Relaxed structures from a DFT study of F on O's site in amorphous In-Ga-Zn oxide (In:Ga:Zn = 1:3:6)

They can include metastable forms and reference structures, such as a clean host or a free molecule. Learned potentials proposed many of the starting structures, and made any amorphous part.

A periodic cell (FGa21In7O83Zn42, charge +1), relaxed in r2SCAN:
154
Lattice="12.5908 0 0 0 12.5908 0 0 0 12.5908" pbc="T T T"
Zn 6.458 8.812 0.045
O 7.432 7.23 0.066
O 2.687 7.524 0.206
Zn 1.488 0.416 0.326
Ga 1.226 6.473 0.463
O 11.133 4.285 0.647
O 10.673 9.282 0.633
Zn 0.254 3.393 0.959
Zn 10.711 7.324 1.02
Ga 11.759 10.727 1.115
O 7.72 0.306 1.246
Ga 9.507 0.803 1.181
O 1.555 4.904 1.348
Zn 8.989 10.259 1.367
Zn 4.636 10.979 1.411
Ga 6.492 3.31 1.522
O 8.275 4.069 1.481
O 10.298 11.786 1.458
O 3.813 2.203 1.571
O 5.386 9.111 1.601
O 5.718 4.967 1.776
In 7.515 6.105 1.755
O 12.561 7.041 1.766
O 2.874 10.229 1.761
In 3.473 8.299 1.969
Zn 2.907 3.756 2.055
O 1.762 0.182 2.317
O 9.424 6.736 2.295
Zn 10.045 3.782 2.397
O 9.922 1.83 2.665
O 0.08 10.293 2.651
Zn 6.72 0.474 2.901
O 0.941 3.065 2.899
O 4.997 12.138 2.9
Zn 3.595 0.968 2.992
Zn 0.253 5.189 2.988
Ga 1.763 10.983 2.998
O 6.485 2.377 3.082
O 8.081 10.094 3.063
O 3.415 6.755 3.253
Zn 12.507 8.435 3.259
Zn 6.499 8.954 3.274
Zn 0.598 1.282 3.354
Zn 4.896 5.571 3.418
O 6.725 6.986 3.563
O 11.09 4.738 3.654
O 3.674 3.966 3.889
Ga 10.127 6.285 3.917
Ga 10.143 1.115 4.316
O 1.519 8.483 4.358
O 11.091 7.738 4.453
Ga 8.34 10.994 4.631
O 11.935 0.938 4.667
In 5.341 2.901 4.709
Zn 1.948 3.653 4.675
Ga 2.307 6.904 4.731
O 5.363 9.524 4.709
O 2.524 11.16 4.66
O 7.344 12.577 4.708
O 1.083 5.483 4.829
O 4.138 1.151 4.937
In 4.644 11.465 4.875
O 9.943 11.927 4.946
O 8.92 5.516 5.111
O 5.77 4.973 5.219
Ga 7.196 6.152 5.152
O 9.328 2.156 5.628
Zn 1.69 9.827 5.821
O 12.344 10.236 5.876
Ga 7.838 1.119 6.135
O 1.586 2.482 6.084
O 7.93 9.953 6.077
Zn 12.292 2.142 6.175
Zn 9.737 4.07 6.192
Ga 11.388 11.759 6.161
O 3.224 6.693 6.279
In 11.332 8.506 6.344
Zn 6.183 8.912 6.317
O 6.485 2.336 6.379
Zn 4.44 5.2 6.627
Zn 0.218 5.533 6.668
O 7.101 7.121 6.698
O 11.587 3.863 6.827
O 5.01 11.755 6.902
In 4.043 1.167 7.095
O 12.139 0.464 7.227
O 3.939 3.403 7.39
O 0.002 7.313 7.38
O 9.674 8.305 7.61
O 2.319 9.241 7.605
O 8.07 0.21 7.713
Zn 2.034 3.335 7.725
Ga 8.845 10.015 7.653
O 10.411 10.99 7.67
O 4.972 8.763 7.838
O 9.164 5.146 7.94
Ga 8.531 6.894 7.87
Ga 3.494 7.636 7.872
O 2.621 12.474 7.939
Zn 3.629 10.705 8.036
Zn 6.482 2.773 8.26
Ga 0.961 0.373 8.398
O 1.048 4.885 8.419
O 4.449 6.018 8.431
Zn 12.15 3.526 8.698
In 6.323 12.149 8.676
O 5.258 1.363 8.837
Zn 0.857 8.36 8.76
O 7.572 10.175 8.966
O 0.996 2.126 9.067
Zn 6.14 6.159 9.185
O 8.176 2.683 9.335
Zn 4.197 4.098 9.29
Ga 11.086 11.552 9.326
Zn 8.863 0.917 9.439
Zn 5.925 9.222 9.419
O 6.066 4.243 9.542
Ga 9.26 4.153 9.481
O 7.652 7.197 9.503
O 0.341 11.599 9.508
O 2.457 7.303 9.552
O 4.902 10.944 9.594
O 10.694 0.678 9.786
Ga 1.781 5.596 9.983
O 10.973 3.802 10.164
O 10.277 10.327 10.419
O 2.774 4.115 10.518
O 0.21 8.934 10.483
O 7.564 12.474 10.597
Zn 8.457 10.636 10.669
Zn 1.922 2.382 10.823
Zn 3.86 11.806 10.941
Zn 6.963 3.343 10.974
Ga 0.908 10.565 10.955
O 8.501 4.698 11.106
Zn 2.993 8.41 11.121
F 5.158 8.407 11.066
O 2.681 10.278 11.061
Zn 11.387 1.728 11.22
Zn 8.505 6.695 11.206
Zn 11.022 8.737 11.206
O 0.621 5.918 11.385
Zn 11.398 5.263 11.496
O 2.906 0.838 11.559
O 10.4 6.947 11.64
O 0.459 2.03 12.19
O 9.765 1.786 12.281
Ga 6.965 12.207 12.319
O 7.632 10.381 12.435
Zn 4.497 1.517 12.533
O 6.186 2.515 12.462
Zn 9.386 3.647 12.485
O 0.306 11.466 12.458
O 5.145 12.131 12.508

A periodic cell (FGa21In7O83Zn42, charge +1), relaxed in HSE06:
154
Lattice="12.5908 0 0 0 12.5908 0 0 0 12.5908" pbc="T T T"
Zn 6.469 8.799 0.043
O 7.421 7.207 0.066
O 2.685 7.522 0.205
Zn 1.495 0.417 0.325
Ga 1.227 6.47 0.463
O 11.135 4.282 0.64
O 10.687 9.284 0.642
Zn 0.264 3.403 0.94
Zn 10.71 7.325 1.02
Ga 11.766 10.728 1.116
O 7.719 0.289 1.244
Ga 9.499 0.798 1.192
O 1.563 4.906 1.339
Zn 9.001 10.268 1.373
Zn 4.651 10.973 1.438
O 10.311 11.792 1.449
Ga 6.495 3.325 1.523
O 8.274 4.075 1.49
O 3.777 2.186 1.565
O 5.402 9.103 1.603
O 5.724 4.978 1.782
In 7.517 6.104 1.757
O 12.566 7.04 1.759
O 2.894 10.209 1.787
In 3.502 8.287 1.94
Zn 2.911 3.756 2.061
O 1.765 0.17 2.322
O 9.418 6.733 2.288
Zn 10.05 3.766 2.399
O 0.09 10.289 2.646
O 9.89 1.818 2.679
Zn 6.725 0.482 2.909
O 0.951 3.077 2.89
O 5.004 12.133 2.925
Zn 3.606 0.964 2.997
Zn 0.258 5.186 2.989
Ga 1.767 10.975 2.995
O 6.451 2.381 3.069
O 8.103 10.094 3.076
Zn 0.604 1.291 3.336
O 3.43 6.791 3.265
Zn 12.503 8.431 3.254
Zn 6.518 8.954 3.283
Zn 4.899 5.584 3.423
O 11.088 4.748 3.639
O 6.743 6.982 3.563
O 3.685 3.972 3.889
Ga 10.118 6.281 3.905
Ga 10.147 1.109 4.326
O 11.07 7.737 4.443
O 1.481 8.466 4.393
O 11.934 0.981 4.639
Ga 8.36 10.999 4.639
O 7.4 0.007 4.695
In 5.344 2.91 4.709
Zn 1.955 3.658 4.671
Ga 2.309 6.909 4.733
O 5.384 9.536 4.711
O 2.52 11.141 4.66
O 1.095 5.485 4.824
O 4.146 1.165 4.945
In 4.621 11.446 4.877
O 9.97 11.919 4.954
O 8.922 5.51 5.103
O 5.77 4.98 5.218
Ga 7.203 6.145 5.15
O 9.341 2.151 5.637
Zn 1.66 9.823 5.827
O 12.315 10.214 5.933
Ga 7.842 1.137 6.131
O 1.59 2.49 6.08
O 7.941 9.969 6.084
Zn 12.299 2.14 6.162
Zn 9.739 4.066 6.196
Ga 11.36 11.733 6.208
O 3.219 6.694 6.28
In 11.326 8.467 6.329
Zn 6.196 8.912 6.318
O 6.51 2.372 6.357
Zn 4.436 5.202 6.627
Zn 0.224 5.524 6.668
O 7.124 7.122 6.686
O 11.591 3.861 6.827
O 4.994 11.759 6.886
In 4.029 1.166 7.08
O 12.14 0.458 7.211
O 3.931 3.403 7.391
O 12.573 7.299 7.385
O 9.676 8.303 7.595
O 2.324 9.24 7.607
O 8.043 0.232 7.712
Zn 2.026 3.325 7.729
Ga 8.844 10.004 7.66
O 10.379 11.014 7.71
O 4.975 8.757 7.831
O 9.165 5.142 7.943
Ga 8.539 6.889 7.868
Ga 3.499 7.637 7.866
O 2.604 12.489 7.918
Zn 3.612 10.723 8.03
Zn 6.479 2.771 8.25
Ga 0.948 0.375 8.391
O 1.048 4.881 8.423
O 4.459 6.028 8.427
Zn 12.144 3.533 8.698
Zn 0.859 8.352 8.749
In 6.311 12.157 8.656
O 5.253 1.359 8.796
O 7.566 10.173 8.963
O 0.987 2.121 9.063
Zn 6.146 6.15 9.194
O 8.17 2.688 9.336
Zn 4.194 4.116 9.278
Zn 8.846 0.919 9.438
Zn 5.899 9.254 9.407
Ga 11.077 11.556 9.356
O 6.06 4.238 9.539
Ga 9.252 4.152 9.483
O 7.671 7.173 9.497
O 2.456 7.293 9.545
O 0.331 11.615 9.517
O 4.893 10.97 9.577
O 10.678 0.679 9.798
Ga 1.779 5.59 9.982
O 10.964 3.815 10.158
O 10.27 10.33 10.436
O 2.77 4.112 10.506
O 0.21 8.947 10.47
O 7.548 12.466 10.597
Zn 8.447 10.637 10.662
Zn 1.922 2.372 10.816
Ga 0.909 10.568 10.949
Zn 6.955 3.35 10.972
Zn 3.863 11.794 10.961
O 8.502 4.688 11.108
Zn 2.979 8.402 11.113
F 5.164 8.424 11.061
O 2.677 10.272 11.053
Zn 11.374 1.726 11.233
Zn 8.507 6.684 11.211
Zn 11.031 8.742 11.212
O 0.627 5.92 11.385
Zn 11.4 5.27 11.489
O 2.916 0.837 11.559
O 10.401 6.951 11.641
O 0.461 2.025 12.187
O 9.764 1.788 12.303
Ga 6.966 12.19 12.321
O 7.637 10.373 12.437
Zn 4.503 1.514 12.546
O 6.18 2.534 12.47
Zn 9.386 3.65 12.494
O 0.319 11.454 12.461
O 5.15 12.12 12.521

A periodic cell (FGa21In7O83Zn42, charge -1), relaxed in r2SCAN:
154
Lattice="12.5908 0 0 0 12.5908 0 0 0 12.5908" pbc="T T T"
O 7.506 7.42 0.068
O 2.597 7.639 0.18
Zn 1.494 0.385 0.294
Ga 1.233 6.492 0.428
O 11.155 4.271 0.63
O 10.704 9.258 0.642
Zn 0.293 3.407 0.92
Zn 10.726 7.302 1.014
Ga 11.786 10.707 1.093
O 7.731 0.365 1.23
Ga 9.531 0.79 1.175
O 1.592 4.914 1.292
Zn 8.987 10.223 1.331
Zn 4.753 10.936 1.389
O 10.334 11.778 1.441
O 3.781 2.193 1.535
Ga 6.52 3.347 1.51
O 8.288 4.111 1.469
O 5.467 9.061 1.482
O 5.731 5.001 1.742
In 7.498 6.191 1.676
O 12.57 7.009 1.771
O 2.97 10.241 1.799
In 3.552 8.289 1.876
Zn 2.934 3.776 2.032
O 1.783 0.168 2.286
O 9.433 6.717 2.276
Zn 10.054 3.785 2.381
O 0.114 10.276 2.629
O 9.909 1.831 2.66
Zn 6.753 0.499 2.896
O 0.983 3.1 2.873
O 5.044 12.128 2.887
Zn 3.64 0.959 2.957
Zn 0.283 5.193 2.966
Ga 1.795 10.968 2.977
O 6.466 2.4 3.06
O 8.12 10.118 3.068
O 3.431 6.779 3.212
Zn 6.517 8.985 3.211
Zn 0.643 1.305 3.293
Zn 12.513 8.422 3.251
Zn 4.917 5.599 3.391
O 6.741 7.017 3.515
O 11.116 4.734 3.633
O 3.701 3.982 3.857
Ga 10.137 6.271 3.893
Ga 10.186 1.121 4.311
O 11.088 7.729 4.442
O 1.504 8.485 4.364
O 11.978 1.02 4.6
Ga 8.369 11.01 4.64
O 7.413 0.03 4.688
In 5.355 2.924 4.715
Zn 1.991 3.662 4.67
Ga 2.345 6.929 4.708
O 5.429 9.529 4.715
O 2.515 11.16 4.657
O 1.128 5.492 4.807
In 4.636 11.441 4.846
O 4.159 1.162 4.905
O 9.989 11.937 4.966
O 8.929 5.516 5.087
Ga 7.22 6.199 5.104
O 5.803 5.002 5.161
O 9.381 2.168 5.622
Zn 1.661 9.826 5.818
O 12.305 10.193 5.913
Ga 7.877 1.158 6.129
Zn 12.33 2.138 6.147
O 1.624 2.491 6.079
O 7.962 9.977 6.083
Zn 9.746 4.075 6.194
O 3.304 6.755 6.229
O 6.565 2.418 6.347
Ga 11.342 11.699 6.25
In 11.283 8.455 6.359
Zn 6.175 8.969 6.407
Zn 4.541 5.26 6.611
Zn 0.244 5.523 6.638
O 7.101 7.166 6.637
O 11.616 3.862 6.796
O 5.002 11.763 6.856
In 4.013 1.164 7.065
O 12.142 0.455 7.192
O 3.97 3.426 7.326
O 0.001 7.288 7.356
O 9.63 8.254 7.625
O 2.327 9.244 7.572
O 8.092 0.234 7.692
Zn 2.074 3.343 7.729
Ga 8.821 9.972 7.693
O 10.4 10.95 7.749
O 9.17 5.112 7.904
Ga 8.44 6.841 7.879
Ga 3.55 7.649 7.869
O 2.583 12.464 7.878
O 4.992 8.832 7.969
Zn 3.631 10.701 8.022
Zn 6.481 2.82 8.243
Ga 0.936 0.345 8.402
O 1.06 4.882 8.397
O 4.504 6.038 8.372
In 6.335 12.145 8.629
Zn 12.16 3.538 8.672
Zn 0.89 8.337 8.729
O 5.277 1.376 8.751
O 7.479 10.171 8.918
O 0.988 2.111 9.044
Zn 4.227 4.174 9.237
O 8.181 2.674 9.341
Zn 8.864 0.899 9.45
Ga 11.083 11.491 9.424
Ga 9.237 4.163 9.474
O 6.083 4.269 9.545
O 7.686 7.073 9.527
O 2.458 7.305 9.502
O 0.352 11.578 9.547
Zn 5.949 6.295 9.629
O 4.843 11.065 9.556
O 10.706 0.648 9.787
Zn 5.729 9.274 9.774
Ga 1.819 5.606 9.958
O 10.97 3.793 10.135
O 2.774 4.08 10.439
O 0.125 8.937 10.39
O 10.181 10.307 10.47
Zn 8.313 10.517 10.649
O 7.552 12.47 10.569
Zn 1.94 2.358 10.79
Ga 0.995 10.445 10.937
Zn 6.948 3.357 10.963
O 2.762 10.125 11.034
Zn 3.843 11.745 11.003
O 8.518 4.696 11.121
F 4.721 6.635 11.131
Zn 3.434 8.251 11.089
Zn 11.397 1.743 11.188
Zn 8.516 6.715 11.23
Zn 10.987 8.726 11.201
O 0.639 5.892 11.357
O 2.912 0.817 11.548
Zn 11.415 5.243 11.469
O 10.43 6.921 11.648
O 0.472 2.016 12.169
Zn 6.246 8.808 12.197
O 9.797 1.783 12.28
Ga 7.001 12.203 12.31
O 0.375 11.384 12.434
Zn 4.518 1.512 12.52
O 6.189 2.541 12.464
Zn 9.393 3.637 12.481
O 7.654 10.42 12.482
O 5.17 12.159 12.512

A periodic cell (FGa21In7O83Zn42, charge -1), relaxed in HSE06:
154
Lattice="12.5908 0 0 0 12.5908 0 0 0 12.5908" pbc="T T T"
O 7.507 7.396 0.078
O 2.598 7.633 0.196
Zn 1.504 0.387 0.294
Ga 1.235 6.489 0.435
O 11.158 4.269 0.623
O 10.716 9.263 0.642
Zn 0.3 3.414 0.906
Zn 10.723 7.306 1.011
Ga 11.791 10.709 1.093
O 7.731 0.351 1.228
Ga 9.524 0.786 1.183
O 1.594 4.915 1.293
Zn 8.996 10.233 1.334
Zn 4.757 10.934 1.411
O 10.344 11.783 1.433
O 3.742 2.173 1.53
Ga 6.527 3.359 1.511
O 8.291 4.112 1.476
O 5.471 9.061 1.497
In 7.504 6.188 1.685
O 5.745 5.009 1.751
O 12.57 7.01 1.767
O 2.979 10.227 1.823
In 3.569 8.286 1.867
Zn 2.936 3.771 2.037
O 1.776 0.159 2.296
O 9.432 6.714 2.274
Zn 10.06 3.772 2.383
O 0.118 10.274 2.625
O 9.894 1.82 2.671
Zn 6.753 0.506 2.9
O 0.985 3.105 2.868
O 5.045 12.125 2.911
Zn 3.644 0.956 2.966
O 6.434 2.402 3.047
Zn 0.282 5.194 2.969
Ga 1.793 10.965 2.975
O 8.137 10.115 3.078
O 3.447 6.809 3.225
Zn 6.532 8.981 3.222
Zn 0.639 1.312 3.285
Zn 12.509 8.421 3.252
Zn 4.92 5.608 3.394
O 6.76 7.011 3.519
O 11.111 4.743 3.624
O 3.709 3.986 3.857
Ga 10.13 6.27 3.888
Ga 10.182 1.114 4.319
O 11.073 7.727 4.442
O 1.482 8.471 4.383
O 11.97 1.041 4.587
Ga 8.385 11.014 4.64
O 7.463 0.049 4.672
In 5.358 2.931 4.713
Zn 1.993 3.67 4.665
Ga 2.348 6.933 4.709
O 5.437 9.535 4.716
O 2.511 11.146 4.655
O 1.135 5.497 4.805
In 4.615 11.42 4.846
O 4.163 1.18 4.913
O 10.009 11.928 4.965
O 8.929 5.512 5.081
Ga 7.223 6.191 5.106
O 5.801 5.006 5.164
O 9.389 2.164 5.629
Zn 1.639 9.82 5.82
O 12.283 10.176 5.945
Ga 7.878 1.171 6.123
Zn 12.33 2.135 6.141
O 1.616 2.506 6.073
O 7.97 9.992 6.083
Zn 9.746 4.076 6.199
O 3.293 6.754 6.233
O 6.583 2.443 6.326
Ga 11.332 11.688 6.267
In 11.276 8.434 6.352
Zn 6.183 8.969 6.405
Zn 4.526 5.258 6.609
Zn 0.247 5.519 6.642
O 7.121 7.169 6.628
O 11.615 3.861 6.8
O 4.995 11.765 6.837
In 4.013 1.157 7.052
O 12.148 0.445 7.181
O 3.959 3.42 7.325
O 12.569 7.281 7.362
O 9.628 8.26 7.611
O 2.328 9.241 7.571
O 8.071 0.253 7.689
Zn 2.065 3.33 7.734
Ga 8.823 9.974 7.691
O 10.383 10.971 7.763
O 9.168 5.117 7.909
Ga 8.444 6.844 7.881
Ga 3.554 7.65 7.867
O 2.578 12.477 7.859
O 4.987 8.835 7.958
Zn 3.629 10.706 8.014
Zn 6.485 2.814 8.234
Ga 0.934 0.345 8.393
O 1.058 4.878 8.4
O 4.508 6.044 8.367
In 6.329 12.145 8.615
O 5.281 1.368 8.714
Zn 12.156 3.544 8.674
Zn 0.894 8.328 8.723
O 7.484 10.184 8.909
O 0.981 2.104 9.041
Zn 4.225 4.179 9.222
O 8.181 2.68 9.339
Zn 8.851 0.902 9.446
Ga 11.08 11.498 9.43
Ga 9.231 4.167 9.476
O 6.077 4.26 9.536
O 7.692 7.06 9.524
O 2.458 7.293 9.498
O 4.839 11.084 9.539
O 0.346 11.592 9.549
Zn 5.949 6.284 9.635
O 10.692 0.646 9.797
Zn 5.726 9.293 9.762
Ga 1.817 5.598 9.957
O 10.962 3.809 10.13
O 2.769 4.072 10.421
O 0.13 8.95 10.381
O 10.184 10.307 10.464
Zn 8.318 10.528 10.642
O 7.542 12.469 10.571
Zn 1.942 2.345 10.784
Ga 0.994 10.454 10.932
Zn 6.94 3.366 10.96
O 2.755 10.127 11.033
Zn 3.855 11.731 11.014
O 8.516 4.688 11.123
F 4.722 6.615 11.141
Zn 3.413 8.239 11.093
Zn 11.388 1.734 11.201
Zn 8.516 6.708 11.233
Zn 10.998 8.733 11.201
O 0.65 5.891 11.363
O 2.922 0.813 11.547
Zn 11.418 5.254 11.463
O 10.43 6.928 11.644
O 0.475 2.012 12.168
Zn 6.254 8.793 12.208
O 9.8 1.785 12.301
Ga 7.003 12.187 12.31
O 0.381 11.38 12.436
Zn 4.525 1.507 12.534
O 6.184 2.559 12.471
Zn 9.397 3.642 12.486
O 7.666 10.418 12.478
O 5.176 12.151 12.524
